Relaxed structures from a DFT study of an O vacancy near the interface of amorphous Al2O3 on amorphous In3GaZn2O8

They can include metastable forms and reference structures, such as a clean host or a free molecule. Learned potentials proposed many of the starting structures, and made any amorphous part.

A reaction's end (Al52Ga10HIn30O157Zn20, charge +1), relaxed in HSE06:
270
Lattice="11 0 0 0 11 0 0 0 26.1985" pbc="T T T"
O 7.548 9.471 0.242
O 0.345 10.063 0.203
In 8.247 3.527 0.409
O 5.531 7.178 0.592
In 2.59 3.748 0.655
Zn 6.947 0.231 0.81
Zn 3.621 0.336 0.776
O 9.255 5.172 1.017
Ga 5.743 5.299 1.04
O 6.009 3.198 1.137
In 3.47 7.464 1.094
O 1.321 7.71 1.138
In 9.389 9.094 1.082
O 3.874 5.22 1.413
In 0.112 6.01 1.422
Zn 0.062 2.426 1.615
O 9.192 2.259 1.716
O 3.274 9.669 1.743
O 3.304 2.036 1.916
Zn 1.337 9.715 1.951
O 1.055 3.982 2.275
O 5.856 0.135 2.425
O 9.454 7.493 2.403
O 0.865 0.799 2.567
O 8.852 10.507 2.573
O 6.534 5.67 2.741
Zn 8.472 5.73 2.713
In 5.362 2.134 2.768
O 3.919 7.258 3.151
Zn 4.11 5.164 3.415
Ga 10.327 0.098 3.486
Ga 2.347 1.541 3.472
Zn 8.874 2.707 3.547
O 0.558 6.503 3.615
O 0.238 9.443 3.625
In 4.254 9.439 3.578
O 7.159 1.959 3.954
O 9.432 4.495 4.018
Ga 10.188 7.737 4.112
O 4.72 3.5 4.179
O 6.128 8.935 4.194
In 7.247 10.702 4.15
O 3.508 0.337 4.285
In 0.635 4.435 4.313
Zn 2.308 7.095 4.279
O 10.028 1.467 4.625
In 6.413 6.901 4.561
O 2.654 5.265 4.831
O 1.756 2.576 4.88
O 8.521 7.137 4.997
O 2.924 8.691 5.221
Zn 1.168 9.487 5.37
In 6.295 2.882 5.615
O 8.779 10.168 5.609
O 6.837 4.991 5.672
O 10.807 8.111 5.895
Zn 4.311 0.512 6.032
O 6.33 0.504 5.998
In 8.936 4.992 6.045
In 3.098 3.872 6.206
O 0.078 4.853 6.29
O 5.172 6.951 6.261
In 9.118 1.042 6.484
Zn 1.131 1.59 6.51
O 4.499 2.389 6.612
O 8.097 2.95 6.754
In 8.834 8.404 6.826
O 1.151 10.654 6.855
Zn 0.341 6.576 7.052
In 3.86 8.238 7.097
Zn 5.837 5.468 7.297
O 10.575 1.978 7.52
O 9.308 6.427 7.64
O 4.303 10.279 7.59
O 2.091 2.83 7.739
O 1.744 7.763 7.854
O 7.154 8.776 8.001
In 6.411 10.779 8.004
O 4.143 4.711 8.062
Ga 0.871 9.464 8.192
O 8.322 0.572 8.418
In 3.969 2.534 8.689
In 7.755 2.782 8.844
O 10.13 9.161 8.802
O 5.925 1.719 8.949
O 6.784 4.833 8.925
In 0.331 3.007 9.093
Zn 8.603 5.6 9.248
O 4.343 8.002 9.188
O 9.403 3.847 9.716
Zn 2.198 7.522 9.8
O 1.764 9.654 9.803
In 3.88 10.089 9.77
In 6.499 8.118 9.851
O 3.234 1.057 9.956
In 4.756 5.237 10.014
In 9.243 0.098 10.19
O 5.982 10.136 10.243
Ga 10.085 8.074 10.346
O 10.833 1.339 10.389
O 1.746 3.775 10.377
O 8.445 7.195 10.43
O 0.458 6.933 10.637
Zn 1.488 0.444 10.652
O 4.546 3.29 10.705
O 7.934 1.701 10.912
Zn 5.927 1.81 10.953
O 3.139 6.325 11.015
O 5.943 6.51 11.158
O 9.778 9.524 11.543
Ga 2.909 2.823 11.551
In 1.357 5.349 11.818
In 9.208 2.97 11.882
O 3.618 9.499 11.936
Zn 7.811 6.426 12.181
O 2.076 1.338 12.299
In 4.397 7.476 12.268
Zn 5.488 10.344 12.349
O 10.807 4.016 12.444
O 5.35 1.187 12.67
O 7.919 4.557 12.667
O 6.12 8.597 12.708
O 2.835 4.152 12.819
Ga 9.88 8.973 13.325
O 10.016 1.428 13.355
Ga 0.841 1.439 13.613
O 8.587 7.646 13.551
In 2.455 9.467 13.653
O 0.587 8.413 13.762
O 0.864 5.696 13.989
O 3.366 7.543 14.002
O 5.542 3.711 14.243
Al 0.007 4.21 14.16
Al 7.255 4.166 14.229
Ga 5.928 1.816 14.271
Zn 3.74 4.347 14.407
O 7.691 2.45 14.536
In 7.027 8.684 14.528
O 1.367 10.969 14.587
O 1.005 2.888 14.735
O 6.456 10.653 14.748
O 9.378 9.937 14.867
H 9.629 4.384 15.031
Al 0.741 7.096 14.95
In 9.137 1.101 15.247
O 7.299 5.599 15.352
O 3.082 9.384 15.728
Al 3.623 7.627 15.834
O 4.044 5.768 15.885
O 10.227 7.278 15.872
O 5.654 7.669 15.902
O 5.275 1.555 16.04
Al 8.692 6.432 16.213
O 1.92 6.883 16.217
O 3.023 3.536 16.297
Al 9.82 8.989 16.313
Al 1.861 10.541 16.285
Al 6.216 0.098 16.424
Al 5.746 5.822 16.374
Al 1.239 2.652 16.506
O 8.138 8.215 16.629
O 10.4 2.115 16.665
Al 2.374 5.206 16.714
O 7.926 0.344 16.885
O 2.064 1.161 16.91
O 0.314 9.749 16.95
Al 4.543 2.872 16.994
O 0.666 4.327 17.036
O 5.741 4.181 17.229
Al 9.831 3.625 17.416
O 8.896 5.17 17.433
O 5.528 9.806 17.39
Al 6.501 8.232 17.49
O 8.078 2.893 17.835
O 6.655 6.395 17.917
O 3.885 7.746 17.859
Al 7.288 4.447 18.092
O 2.613 10.273 18.217
Al 4.097 9.405 18.342
Al 7.953 1.255 18.399
O 4.193 2.073 18.5
O 2.559 5.321 18.461
Al 2.542 1.156 18.747
Al 0.86 9.65 18.69
O 1.434 2.607 18.833
Al 2.726 6.98 18.959
O 6.46 0.629 19.131
Al 1.127 4.399 19.117
O 10.208 3.53 19.199
O 1.347 8.024 19.161
O 6.816 8.529 19.227
O 10.172 9.125 19.274
O 9.354 0.926 19.413
O 0.045 5.781 19.442
O 0.811 0.242 19.57
Al 10.904 1.889 19.573
Al 7.218 6.805 19.697
O 7.517 4.787 19.84
Al 10.681 7.467 19.91
Al 5.076 1.571 19.988
Al 9.447 5.071 19.981
O 8.934 6.839 20.005
O 4.53 9.384 20.127
Al 6.371 10 20.282
Al 9.496 10.378 20.275
O 3.352 0.902 20.423
O 3.434 6.804 20.559
O 1.832 4.351 20.922
O 5.926 6.405 20.861
O 5.93 2.862 20.973
O 7.971 10.224 21.041
O 0.448 1.933 21.299
Al 6.118 4.658 21.34
Al 4.826 7.788 21.302
O 5.58 0.392 21.37
Al 0.959 0.218 21.49
O 2.069 9.842 21.545
Al 3.789 10.495 21.487
O 9.839 4.666 21.646
O 0.15 7.451 21.622
Al 2.941 5.531 21.665
O 10.413 10.434 21.749
O 6.169 8.814 21.936
Al 1.37 3.132 22.111
O 4.354 4.591 22.214
Al 6.517 1.697 22.317
Al 1.689 8.186 22.396
Al 0.106 5.788 22.542
O 3.621 8.311 22.576
Al 7.543 9.608 22.641
O 8.17 2.324 22.702
O 7.173 4.882 22.833
O 1.882 6.341 22.817
O 2.753 2.442 23.024
Al 8.817 4.138 22.996
O 0.631 4.083 23.348
O 3.978 10.944 23.285
O 1.022 0.434 23.434
Al 10.428 10.012 23.441
O 7.009 0.103 23.541
Al 4.14 3.415 23.526
O 8.954 8.922 23.462
O 5.579 2.4 23.688
O 9.786 5.913 23.76
Al 2.65 0.88 23.886
O 0.721 8.822 23.86
O 4.982 6.46 24.05
Al 6.523 5.782 24.237
Al 4.115 7.923 24.21
Al 8.569 1.556 24.271
Al 5.404 10.819 24.339
Al 9.212 7.403 24.415
O 9.831 0.341 24.563
O 9.344 3.377 24.61
O 7.52 7.137 24.834
O 5.36 9.115 24.801
Al 0.077 3.839 24.98
O 4.008 3.391 25.305
O 2.789 8.053 25.344
Al 0.534 0.597 25.361
O 2.349 0.612 25.556
O 7.46 1.8 25.644
Al 5.683 2.582 25.59
O 6.582 4.639 25.584
Al 0.989 8.412 25.623
O 5.188 0.766 25.826
O 10.227 7.791 25.79
Al 6.513 8.227 25.815
O 0.452 2.317 25.857
O 1.024 4.931 25.983

A reaction's end (Al52Ga10HIn30O157Zn20, charge +1), relaxed in HSE06:
270
Lattice="11 0 0 0 11 0 0 0 26.1985" pbc="T T T"
O 7.537 9.464 0.25
O 0.338 10.054 0.21
In 8.259 3.526 0.382
O 5.536 7.166 0.617
In 2.575 3.736 0.655
Zn 6.942 0.23 0.808
Zn 3.619 0.326 0.776
O 9.241 5.169 1.039
Ga 5.736 5.281 1.046
O 5.986 3.2 1.147
In 3.471 7.45 1.097
In 9.387 9.1 1.068
O 1.321 7.703 1.154
O 3.862 5.21 1.415
In 0.098 6.008 1.422
Zn 0.057 2.417 1.616
O 9.187 2.259 1.701
O 3.271 9.659 1.745
O 3.301 2.031 1.92
Zn 1.334 9.712 1.95
O 1.052 3.959 2.3
O 5.849 0.134 2.428
O 9.443 7.497 2.394
O 0.859 0.783 2.565
O 8.845 10.515 2.553
Zn 8.453 5.737 2.722
In 5.346 2.136 2.774
O 6.516 5.65 2.759
O 3.922 7.245 3.16
Zn 4.09 5.155 3.407
Ga 10.311 0.091 3.486
Ga 2.333 1.534 3.462
Zn 8.866 2.729 3.518
O 0.544 6.487 3.619
O 0.228 9.437 3.624
In 4.248 9.435 3.574
O 7.155 1.98 3.936
O 9.428 4.503 4.037
Ga 10.183 7.733 4.09
In 7.239 10.699 4.116
O 4.694 3.497 4.207
O 6.115 8.932 4.206
O 3.5 0.332 4.276
In 0.619 4.421 4.335
Zn 2.296 7.086 4.264
O 10.039 1.497 4.591
In 6.373 6.892 4.558
O 2.629 5.259 4.83
O 1.767 2.559 4.891
O 8.501 7.124 4.971
O 2.908 8.681 5.205
Zn 1.149 9.471 5.369
O 8.812 10.179 5.532
In 6.309 2.875 5.613
O 6.818 4.986 5.678
O 10.792 8.094 5.882
Zn 4.305 0.5 6.013
O 6.334 0.515 5.957
In 8.916 5.004 6.053
In 3.147 3.85 6.159
O 0.061 4.82 6.342
O 5.144 6.941 6.272
In 9.115 1.061 6.425
Zn 1.182 1.54 6.499
O 4.518 2.366 6.622
In 8.819 8.404 6.747
O 8.121 2.962 6.751
O 1.237 10.618 6.864
Zn 0.313 6.573 7.067
In 3.835 8.262 7.078
Zn 5.833 5.463 7.305
O 10.621 1.842 7.526
O 9.286 6.449 7.64
O 4.298 10.294 7.58
O 2.108 2.851 7.722
O 1.714 7.762 7.866
O 7.127 8.781 7.863
In 6.389 10.788 7.961
O 4.143 4.694 8.057
Ga 0.909 9.475 8.226
O 8.301 0.566 8.32
In 3.987 2.516 8.684
In 7.77 2.791 8.847
O 10.146 9.222 8.828
In 0.352 3.097 8.933
O 6.801 4.822 8.923
O 5.941 1.724 8.953
O 4.287 8.027 9.159
Zn 8.601 5.619 9.281
O 9.463 3.851 9.636
In 6.454 8.115 9.682
Zn 2.192 7.501 9.799
In 3.919 10.094 9.836
O 3.22 1.043 9.924
O 1.782 9.655 9.855
In 4.722 5.222 10.008
In 9.271 10.995 10.016
O 6.033 10.123 10.168
O 10.814 1.349 10.341
O 8.407 7.282 10.371
Ga 10.08 8.091 10.37
O 1.57 3.761 10.478
O 0.428 6.919 10.61
Zn 1.494 0.468 10.656
O 4.508 3.279 10.693
O 8.018 1.653 10.834
Zn 5.977 1.642 10.913
O 3.103 6.312 11.033
O 5.876 6.583 11.028
O 9.835 9.57 11.526
Ga 2.889 2.884 11.556
In 9.644 2.585 11.668
In 1.268 5.373 11.873
O 3.757 9.527 12.019
Zn 7.607 6.901 12.187
O 2.059 1.395 12.286
In 4.398 7.461 12.273
O 10.392 4.238 12.529
O 5.413 1.154 12.645
H 8.839 4.86 12.588
O 7.855 4.95 12.644
Zn 5.588 10.252 12.715
O 2.787 4.181 12.842
O 6.225 8.399 12.828
O 10.123 1.316 13.324
Ga 9.967 9.114 13.338
O 8.739 7.748 13.549
Ga 0.927 1.479 13.694
In 2.524 9.476 13.706
O 0.653 8.482 13.776
O 0.819 5.751 13.942
O 3.411 7.538 14.029
O 5.548 3.833 14.083
Ga 5.911 1.98 14.175
Al 7.256 4.274 14.176
Al 10.767 4.376 14.275
O 7.716 2.546 14.388
Zn 3.739 4.477 14.398
O 1.491 0.027 14.623
O 0.866 3.009 14.707
In 7.182 8.595 14.691
O 6.372 10.526 14.657
O 9.473 10.037 14.885
Al 0.732 7.141 14.951
In 9.12 1.156 15.211
O 7.325 5.62 15.351
Al 9.117 5.838 15.822
O 3.099 9.383 15.768
O 5.25 1.599 15.904
O 4.084 5.782 15.925
O 10.193 7.308 15.88
Al 3.651 7.629 15.879
O 5.673 7.685 15.974
O 3.024 3.551 16.248
O 1.923 6.861 16.196
Al 6.146 0.091 16.303
Al 9.792 9.011 16.349
Al 1.882 10.555 16.339
Al 5.806 5.879 16.42
Al 1.212 2.692 16.461
O 10.377 2.126 16.645
Al 2.393 5.21 16.741
O 8.083 8.636 16.678
O 7.807 0.503 16.775
O 2.031 1.209 16.92
Al 4.556 2.893 16.953
O 0.328 9.754 16.966
O 0.696 4.313 17.112
O 5.773 4.189 17.197
O 8.92 5.121 17.436
O 5.506 9.867 17.397
Al 9.79 3.559 17.503
Al 6.564 8.303 17.524
O 8.058 2.898 17.909
O 3.858 7.769 17.878
O 6.672 6.419 17.969
Al 7.3 4.487 18.104
O 2.609 10.309 18.216
Al 7.918 1.24 18.378
Al 4.096 9.428 18.353
O 4.225 2.069 18.452
O 2.578 5.326 18.485
Al 2.555 1.187 18.744
Al 0.848 9.649 18.707
O 1.443 2.598 18.919
Al 2.728 6.987 18.986
Al 1.132 4.394 19.128
O 6.471 0.617 19.177
O 1.349 8.029 19.183
O 10.206 3.506 19.255
O 6.807 8.554 19.275
O 10.168 9.112 19.289
O 9.349 0.895 19.37
O 0.042 5.772 19.46
O 0.796 0.224 19.612
Al 10.904 1.869 19.616
Al 7.224 6.824 19.713
O 7.521 4.795 19.866
Al 10.679 7.46 19.925
Al 5.089 1.581 19.974
Al 9.446 5.072 20.013
O 8.937 6.84 20.054
O 4.523 9.401 20.146
Al 6.372 10.022 20.311
Al 9.49 10.37 20.28
O 3.379 0.92 20.401
O 3.438 6.809 20.581
O 1.831 4.36 20.947
O 5.934 6.425 20.889
O 5.921 2.88 20.968
O 7.974 10.236 21.071
O 0.428 1.917 21.346
Al 6.128 4.674 21.341
Al 4.827 7.805 21.314
O 5.578 0.412 21.4
Al 0.942 0.204 21.518
Al 3.795 10.525 21.49
O 0.166 7.443 21.636
O 2.084 9.859 21.575
O 9.845 4.656 21.673
Al 2.944 5.536 21.687
O 10.401 10.413 21.767
O 6.156 8.839 21.971
Al 1.369 3.127 22.119
O 4.357 4.595 22.232
Al 6.502 1.728 22.306
Al 1.699 8.181 22.412
Al 0.118 5.78 22.56
O 3.618 8.297 22.596
O 8.16 2.312 22.708
Al 7.55 9.604 22.66
O 7.176 4.873 22.843
O 1.889 6.338 22.847
O 2.753 2.423 23.024
Al 8.814 4.112 23.006
O 3.979 10.941 23.299
O 0.648 4.077 23.366
O 1.009 0.419 23.464
Al 4.132 3.409 23.529
O 8.952 8.904 23.481
Al 10.424 9.993 23.457
O 7.036 0.101 23.584
O 5.576 2.4 23.695
O 9.805 5.903 23.786
Al 2.644 0.867 23.899
O 0.723 8.811 23.875
O 4.983 6.453 24.09
Al 6.524 5.77 24.245
Al 4.114 7.915 24.224
Al 8.508 1.48 24.261
Al 5.407 10.811 24.347
Al 9.214 7.386 24.429
O 9.814 0.319 24.579
O 9.338 3.37 24.618
O 5.356 9.109 24.819
O 7.523 7.119 24.853
Al 0.067 3.833 24.983
O 3.996 3.384 25.309
Al 0.524 0.592 25.363
O 2.789 8.046 25.359
O 2.342 0.605 25.571
Al 5.673 2.582 25.598
O 6.578 4.621 25.589
Al 0.99 8.401 25.633
O 7.445 1.794 25.657
O 5.181 0.762 25.832
O 10.231 7.777 25.805
Al 6.508 8.211 25.824
O 0.452 2.312 25.863
O 1.008 4.921 26.002
